Relaxed surfaces of Te4MgLi6 (P-4m2)

Miller indices refer to the conventional cell with roughly a = 4.6 Å, c = 26.1 Å. A slab's termination, or an adsorbate's site, needn't be the most stable one. Unless it was free, the lattice is the bulk crystal's, which may come from another functional.

A (101) slab (36 Li, 6 Mg and 24 Te atoms), relaxed in r2SCAN with the first 26 atoms held:
66
Lattice="4.5853 0 0 0 26.5066 0 0 0 27.882" pbc="T T F"
Te 0 4.84 11.405
Li 2.293 6.458 11.69
Li 0 19.635 11.676
Te 2.293 21.305 11.97
Li 2.293 9.664 12.253
Mg 0 22.946 12.258
Te 0 11.27 12.535
Li 2.293 12.879 12.817
Te 2.293 1.236 13.1
Li 0 2.758 13.367
Li 2.293 16.102 13.383
Te 0 17.701 13.664
Li 0 6.042 13.944
Li 2.293 19.386 13.96
Te 2.293 7.659 14.228
Li 0 9.265 14.51
Te 0 24.127 14.793
Li 0 12.48 15.075
Mg 2.293 25.705 15.07
Te 2.293 14.088 15.358
Li 0 15.686 15.638
Li 2.293 2.51 15.652
Te 0 4.047 15.922
Li 2.293 5.665 16.206
Li 0 18.841 16.192
Te 2.293 20.512 16.486
Li 0 20.371 7.104
Te 2.293 22.081 7.18
Li 2.293 10.49 7.888
Te 0 12.033 7.975
Mg 0 23.328 8.212
Li 2.293 13.386 8.415
Te 2.293 1.979 8.588
Li 0 3.111 9.08
Li 2.293 17.103 9.129
Te 0 18.554 9.084
Li 2.293 20.265 9.404
Li 0 6.964 9.661
Te 2.293 8.441 9.697
Li 0 10.073 9.975
Te 0 24.937 10.345
Mg 2.293 0.119 10.501
Li 0 13.203 10.495
Te 2.293 14.914 10.764
Li 2.293 3.29 11.005
Li 0 16.466 11.14
Li 2.293 8.861 16.77
Mg 0 22.151 16.812
Te 0 10.478 17.109
Li 2.293 12.132 17.4
Te 2.293 0.467 17.607
Li 0 2.029 17.928
Li 2.293 15.302 17.917
Te 0 16.951 18.191
Li 2.293 18.459 18.36
Li 0 5.185 18.474
Te 2.293 6.859 18.768
Li 0 8.273 18.775
Mg 2.293 24.508 18.791
Te 0 23.17 19.389
Li 0 11.981 19.462
Te 2.293 13.358 19.904
Li 0 14.876 20.001
Li 2.293 1.874 20.063
Te 0 3.244 20.46
Li 2.293 4.774 20.567

A (118) slab (60 Li, 10 Mg and 40 Te atoms), relaxed in r2SCAN:
110
Lattice="6.4845 0 0 0 36.8017 0 0 0 23.6355" pbc="T T F"
Te 3.502 20.738 7.026
Te 3.659 16.175 7.09
Te 3.163 2.436 7.197
Te 3.218 7.034 7.209
Li 4.952 13.756 7.247
Te 3.013 25.442 7.19
Te 3.113 30.028 7.187
Te 3.142 34.636 7.191
Te 3.292 11.633 7.254
Li 1.716 0.139 7.406
Li 4.591 0.131 7.399
Li 1.75 4.747 7.415
Li 4.628 4.721 7.401
Li 1.805 9.339 7.383
Li 4.68 9.322 7.45
Li 4.499 27.711 7.439
Li 1.593 27.756 7.364
Li 1.694 32.34 7.396
Li 4.568 32.327 7.394
Li 2.083 14.074 7.672
Mg 2.293 18.424 7.77
Mg 2.127 22.943 7.799
Mg 4.957 20.755 9.392
Li 4.727 25.361 9.368
Te 6.389 0.134 9.495
Li 1.57 2.429 9.491
Li 4.743 2.436 9.498
Te 6.421 4.733 9.501
Li 1.629 7.031 9.51
Li 4.793 7.023 9.507
Te 0.016 9.325 9.503
Li 1.716 11.54 9.499
Te 0.119 13.877 9.518
Mg 5.02 16.205 9.507
Te 0.162 18.491 9.53
Te 6.44 23.143 9.518
Li 1.527 25.551 9.522
Te 6.335 27.752 9.499
Li 1.538 30.034 9.487
Li 4.704 30.047 9.484
Te 6.376 32.338 9.488
Li 1.556 34.635 9.489
Li 4.727 34.637 9.488
Li 4.879 11.678 9.593
Te 3.315 20.849 11.737
Li 1.615 23.077 11.749
Li 1.524 0.133 11.822
Li 4.758 0.133 11.819
Te 3.139 2.432 11.82
Li 1.537 4.732 11.825
Li 4.762 4.731 11.821
Te 3.19 7.042 11.846
Li 4.87 9.272 11.765
Mg 1.757 13.967 11.813
Te 3.405 16.235 11.818
Mg 1.757 18.503 11.822
Te 3.19 25.428 11.789
Li 1.537 27.738 11.811
Li 4.762 27.739 11.814
Te 3.139 30.038 11.815
Li 1.524 32.337 11.814
Li 4.758 32.338 11.817
Te 3.141 34.636 11.818
Li 1.615 9.393 11.886
Te 3.315 11.621 11.899
Li 4.87 23.198 11.87
Li 4.879 20.792 14.042
Te 6.376 0.133 14.147
Li 1.538 2.436 14.149
Te 6.335 4.718 14.137
Li 1.527 6.919 14.114
Te 6.44 9.328 14.118
Te 0.162 13.979 14.106
Mg 5.02 16.265 14.129
Te 0.119 18.593 14.118
Li 1.716 20.93 14.136
Te 0.016 23.145 14.133
Li 1.629 25.439 14.126
Li 4.793 25.447 14.128
Te 6.421 27.737 14.134
Li 1.57 30.041 14.145
Li 4.743 30.034 14.138
Te 6.389 32.336 14.141
Li 1.556 34.637 14.147
Li 4.727 34.635 14.148
Li 4.704 2.423 14.152
Mg 4.957 11.715 14.244
Li 4.727 7.109 14.268
Mg 2.127 9.527 15.837
Mg 2.293 14.046 15.865
Li 2.083 18.396 15.964
Li 1.694 0.13 16.239
Li 4.568 0.143 16.241
Li 4.499 4.759 16.197
Li 4.68 23.148 16.186
Li 1.75 27.723 16.22
Li 4.628 27.749 16.235
Li 1.716 32.331 16.229
Li 4.591 32.339 16.237
Li 1.593 4.714 16.272
Li 1.805 23.131 16.253
Te 3.113 2.442 16.449
Te 3.013 7.028 16.445
Li 4.952 18.714 16.389
Te 3.292 20.837 16.381
Te 3.218 25.436 16.426
Te 3.163 30.034 16.438
Te 3.142 34.636 16.444
Te 3.659 16.295 16.545
Te 3.502 11.732 16.609

A (101) slab (36 Li, 6 Mg and 24 Te atoms), relaxed in r2SCAN with the first 24 atoms held:
66
Lattice="4.5853 0 0 0 26.5066 0 0 0 27.5859" pbc="T T F"
Li 0 10.851 11.394
Te 0 25.713 11.676
Mg 2.293 0.785 11.953
Li 0 14.066 11.958
Te 2.293 15.675 12.241
Li 2.293 4.096 12.535
Li 0 17.272 12.521
Te 0 5.633 12.805
Li 2.293 7.252 13.089
Li 0 20.428 13.076
Te 2.293 22.098 13.369
Li 2.293 10.457 13.652
Mg 0 23.739 13.657
Te 0 12.064 13.934
Li 2.293 13.672 14.217
Te 2.293 2.029 14.499
Li 0 3.551 14.767
Li 2.293 16.896 14.783
Te 0 18.494 15.064
Li 0 6.835 15.344
Li 2.293 20.179 15.36
Te 2.293 8.452 15.628
Li 0 10.058 15.91
Te 0 24.92 16.192
Te 0 26.402 7.04
Li 0 14.927 7.577
Te 2.293 16.452 7.693
Mg 2.293 0.913 8.062
Li 2.293 4.93 8.146
Li 0 17.802 8.157
Te 0 6.392 8.262
Li 2.293 7.788 8.697
Li 0 21.39 8.686
Te 2.293 22.863 8.743
Mg 0 24.528 9.082
Li 2.293 11.45 9.395
Te 0 12.867 9.406
Li 2.293 14.524 9.673
Te 2.293 2.845 10.012
Li 0 4.397 10.246
Li 2.293 17.665 10.213
Te 0 19.307 10.509
Li 0 7.575 10.788
Li 2.293 21.02 10.792
Te 2.293 9.26 11.052
Li 0 13.204 16.483
Mg 2.293 0.088 16.571
Te 2.293 14.856 16.801
Li 0 16.433 17.085
Li 2.293 3.264 17.176
Te 0 4.857 17.334
Mg 0 22.7 17.637
Li 2.293 6.451 17.657
Li 0 19.398 17.66
Te 2.293 21.204 18.118
Li 2.293 9.556 18.194
Te 0 11.26 18.477
Li 2.293 12.63 18.481
Li 0 2.436 18.915
Te 2.293 1.197 18.995
Li 2.293 16.225 19.182
Li 0 6.231 19.74
Te 0 17.603 19.677
Li 2.293 19.085 19.946
Te 2.293 7.663 20.185
Li 0 9.142 20.287

A (104) slab (36 Li, 6 Mg and 24 Te atoms), relaxed in r2SCAN with the first 22 atoms held:
66
Lattice="4.5853 0 0 0 31.9056 0 0 0 23.7864" pbc="T T F"
Li 0 13.347 10.912
Li 0 29.347 10.945
Li 2.293 1.439 10.952
Li 0 5.426 10.951
Li 2.293 9.424 10.958
Li 2.293 25.424 10.991
Te 0 2.774 11.889
Te 2.293 6.762 11.89
Te 0 10.752 11.891
Te 2.293 14.735 11.887
Te 0 18.726 11.889
Te 2.293 22.718 11.892
Te 0 26.701 11.888
Te 2.293 30.691 11.889
Li 0 0.119 12.826
Li 2.293 4.11 12.828
Li 0 8.089 12.822
Mg 0 16.097 12.844
Mg 2.293 20.037 12.81
Li 0 23.983 12.78
Li 2.293 28.046 12.833
Li 2.293 12.152 12.874
Li 0 16.12 7.288
Li 0 0.04 7.439
Li 2.293 4.065 7.436
Li 0 8.077 7.437
Li 2.293 12.117 7.46
Li 2.293 27.885 7.497
Te 0 21.4 8.01
Te 2.293 1.453 8.119
Te 0 5.45 8.123
Te 2.293 9.437 8.141
Te 2.293 17.373 8.079
Te 0 29.344 8.13
Te 0 13.419 8.162
Te 2.293 25.339 8.253
Mg 0 18.904 8.918
Mg 2.293 22.658 8.895
Li 0 10.763 9.011
Li 2.293 14.876 9.04
Li 0 26.464 9.047
Li 0 2.715 9.073
Li 2.293 6.736 9.064
Li 2.293 30.595 9.062
Li 0 10.435 14.571
Li 2.293 23.06 14.565
Li 0 26.752 14.626
Li 0 2.712 14.656
Li 2.293 6.647 14.652
Li 2.293 30.679 14.654
Mg 2.293 17.643 15.525
Mg 0 13.43 15.568
Te 0 0.139 15.696
Te 2.293 4.092 15.694
Te 0 8.023 15.732
Te 0 16.117 15.749
Te 2.293 20.241 15.691
Te 2.293 28.086 15.716
Te 2.293 11.936 15.787
Te 0 24.133 15.754
Li 0 21.514 16.235
Li 2.293 1.402 16.351
Li 0 5.317 16.373
Li 2.293 25.478 16.433
Li 0 29.376 16.358
Li 2.293 9.201 16.495

A (100) slab (36 Li, 6 Mg and 24 Te atoms), relaxed in r2SCAN with the first 22 atoms held:
66
Lattice="4.5853 0 0 0 26.107 0 0 0 25.7832" pbc="T T F"
Te 0 0 11.745
Mg 2.293 1.602 11.745
Li 2.293 4.964 11.745
Te 0 6.525 11.745
Li 2.293 8.168 11.745
Li 2.293 11.423 11.745
Te 0 13.053 11.745
Li 2.293 14.687 11.745
Li 2.293 17.96 11.745
Te 0 19.582 11.745
Li 2.293 21.294 11.745
Te 2.293 3.268 14.038
Li 0 4.813 14.038
Li 0 8.147 14.038
Te 2.293 9.79 14.038
Li 0 11.42 14.038
Li 0 14.684 14.038
Te 2.293 16.317 14.038
Li 0 17.939 14.038
Li 0 21.143 14.038
Te 2.293 22.839 14.038
Mg 0 24.505 14.038
Te 0 6.476 7.143
Te 0 13.069 7.134
Te 0 19.624 7.108
Te 0 25.951 7.06
Li 2.293 21.194 7.172
Li 2.293 5.027 7.27
Li 2.293 7.933 7.337
Li 2.293 11.618 7.325
Li 2.293 14.521 7.318
Li 2.293 18.217 7.342
Mg 2.293 1.042 7.889
Li 0 4.865 9.435
Li 0 8.104 9.421
Te 2.293 9.785 9.396
Li 0 11.446 9.407
Li 0 14.664 9.417
Te 2.293 16.34 9.411
Li 0 17.985 9.382
Li 0 21.112 9.396
Te 2.293 22.821 9.428
Mg 0 24.487 9.418
Te 2.293 3.282 9.469
Te 0 0.059 16.242
Te 0 6.535 16.336
Mg 2.293 1.737 16.405
Li 2.293 8.161 16.364
Li 2.293 11.35 16.374
Te 0 13.05 16.375
Li 2.293 14.68 16.36
Li 2.293 17.905 16.369
Te 0 19.631 16.44
Li 2.293 21.341 16.387
Li 2.293 4.945 16.459
Mg 0 24.261 18.103
Li 0 4.423 18.309
Li 0 11.169 18.442
Li 0 17.69 18.426
Li 0 8.253 18.488
Li 0 14.816 18.47
Te 2.293 3.226 18.614
Li 0 21.2 18.649
Te 2.293 9.766 18.654
Te 2.293 16.308 18.653
Te 2.293 22.835 18.873

A (201) slab (60 Li, 10 Mg and 40 Te atoms), relaxed in r2SCAN with the first 40 atoms held:
110
Lattice="4.5853 0 0 0 52.4149 0 0 0 25.7374" pbc="T T F"
Li 2.293 7.736 10.871
Li 0 33.923 10.869
Te 2.293 35.558 11.013
Li 2.293 10.978 11.156
Li 0 37.183 11.156
Te 0 12.602 11.299
Li 2.293 14.229 11.441
Li 0 40.434 11.441
Te 2.293 42.061 11.584
Li 2.293 17.49 11.728
Li 0 43.677 11.726
Te 0 19.106 11.87
Li 2.293 20.811 12.019
Li 0 46.868 12.006
Te 2.293 48.558 12.155
Mg 0 50.217 12.3
Te 0 25.606 12.44
Mg 2.293 27.202 12.581
Te 2.293 2.654 12.726
Li 0 4.193 12.861
Li 2.293 30.551 12.875
Te 0 32.105 13.011
Li 0 7.515 13.153
Li 2.293 33.742 13.155
Te 2.293 9.15 13.297
Li 0 10.775 13.439
Li 2.293 36.985 13.44
Te 0 38.609 13.582
Li 0 14.026 13.725
Li 2.293 40.236 13.725
Te 2.293 15.653 13.868
Li 0 17.269 14.01
Li 2.293 43.496 14.012
Te 0 45.113 14.154
Li 0 20.46 14.29
Li 2.293 46.818 14.303
Te 2.293 22.15 14.438
Mg 0 23.809 14.584
Te 0 51.613 14.724
Mg 2.293 0.794 14.864
Te 0 19.504 7.239
Li 2.293 17.988 7.302
Te 2.293 48.877 7.338
Li 2.293 21.001 7.443
Li 0 47.224 7.413
Te 0 25.911 7.768
Te 2.293 2.944 8.141
Mg 0 50.294 8.209
Li 2.293 31.005 8.436
Te 0 32.5 8.449
Li 0 4.151 8.563
Te 2.293 9.554 8.735
Mg 2.293 26.965 8.726
Li 0 8.047 8.761
Li 2.293 33.886 8.782
Te 0 39.027 9.023
Li 0 10.938 9.059
Li 2.293 37.544 9.096
Te 2.293 16.058 9.275
Li 2.293 40.422 9.327
Li 0 14.627 9.416
Li 0 17.713 9.399
Te 0 45.522 9.55
Li 0 20.753 9.656
Li 2.293 44.113 9.715
Li 2.293 47.312 9.693
Te 2.293 22.546 9.803
Mg 0 24.149 9.942
Te 0 52.014 10.231
Mg 2.293 1.359 10.271
Li 2.293 4.531 10.443
Te 2.293 29.103 10.481
Li 0 30.649 10.565
Te 0 6.083 10.7
Te 2.293 28.708 14.979
Li 0 30.24 15.177
Li 2.293 4.05 15.287
Te 0 5.65 15.323
Li 2.293 7.315 15.469
Li 0 33.466 15.469
Te 2.293 35.165 15.631
Li 2.293 10.519 15.759
Li 0 36.8 15.781
Te 0 12.21 15.914
Li 0 39.939 16.027
Li 0 43.004 15.96
Li 2.293 13.857 16.064
Te 2.293 41.674 16.151
Li 2.293 17.058 16.308
Mg 2.293 26.302 16.341
Mg 0 49.567 16.393
Te 0 18.764 16.452
Li 2.293 20.234 16.491
Li 0 46.467 16.543
Te 2.293 47.998 16.936
Li 0 3.32 17.057
Te 0 25.08 17.076
Te 2.293 2.049 17.226
Li 2.293 30.213 17.339
Li 2.293 33.122 17.531
Li 0 7.242 17.585
Te 0 31.674 17.594
Li 0 10.163 17.811
Te 2.293 8.716 17.883
Li 2.293 36.83 17.853
Li 0 13.896 18.127
Te 0 38.254 18.193
Li 2.293 39.758 18.173
Li 0 16.825 18.432
Te 2.293 15.321 18.458

A (103) slab (36 Li, 6 Mg and 24 Te atoms), relaxed in r2SCAN with the first 26 atoms held:
66
Lattice="4.5853 0 0 0 29.5093 0 0 0 27.5426" pbc="T T F"
Te 0 15.187 11.472
Li 2.293 5.831 11.725
Mg 0 20.611 11.738
Te 2.293 11.23 11.978
Li 0 1.865 12.226
Li 2.293 16.701 12.269
Te 0 7.274 12.485
Li 0 12.665 12.734
Li 2.293 27.489 12.77
Te 2.293 3.317 12.992
Li 2.293 8.719 13.246
Te 0 28.869 13.498
Li 0 4.76 13.752
Te 2.293 24.919 14.008
Li 0 15.499 14.227
Li 2.293 0.814 14.264
Te 0 20.96 14.513
Li 0 26.287 14.729
Li 2.293 11.614 14.772
Te 2.293 17 15.018
Li 0 7.648 15.273
Mg 2.293 22.377 15.26
Te 0 13.05 15.528
Li 2.293 3.694 15.781
Mg 0 18.473 15.795
Te 2.293 9.093 16.035
Li 0 11.91 7.317
Li 2.293 7.947 7.886
Te 2.293 13.339 7.906
Li 0 3.955 8.425
Te 0 9.379 8.386
Li 0 14.504 8.719
Te 2.293 5.433 8.929
Li 2.293 29.427 9.008
Li 2.293 10.847 9.132
Te 0 1.451 9.449
Li 0 6.838 9.667
Te 2.293 26.983 10.081
Li 2.293 2.833 10.189
Li 0 17.768 10.384
Te 0 22.969 10.454
Li 2.293 13.709 10.652
Li 0 28.219 10.706
Te 2.293 19.056 11.006
Li 0 9.748 11.145
Mg 2.293 24.388 11.05
Li 0 29.269 16.203
Li 2.293 14.488 16.269
Te 0 5.179 16.625
Li 2.293 25.61 16.608
Li 0 10.449 16.793
Li 2.293 6.469 16.978
Te 2.293 1.237 17.132
Li 0 2.586 17.608
Te 0 26.818 17.67
Te 2.293 22.924 18.091
Li 0 13.024 18.235
Li 2.293 28.239 18.164
Mg 2.293 20.326 18.302
Li 0 24.267 18.449
Li 2.293 9.592 18.716
Te 0 18.829 18.672
Mg 0 16.131 18.816
Te 2.293 14.68 19.218
Te 0 10.759 19.662
Li 2.293 12.071 20.321
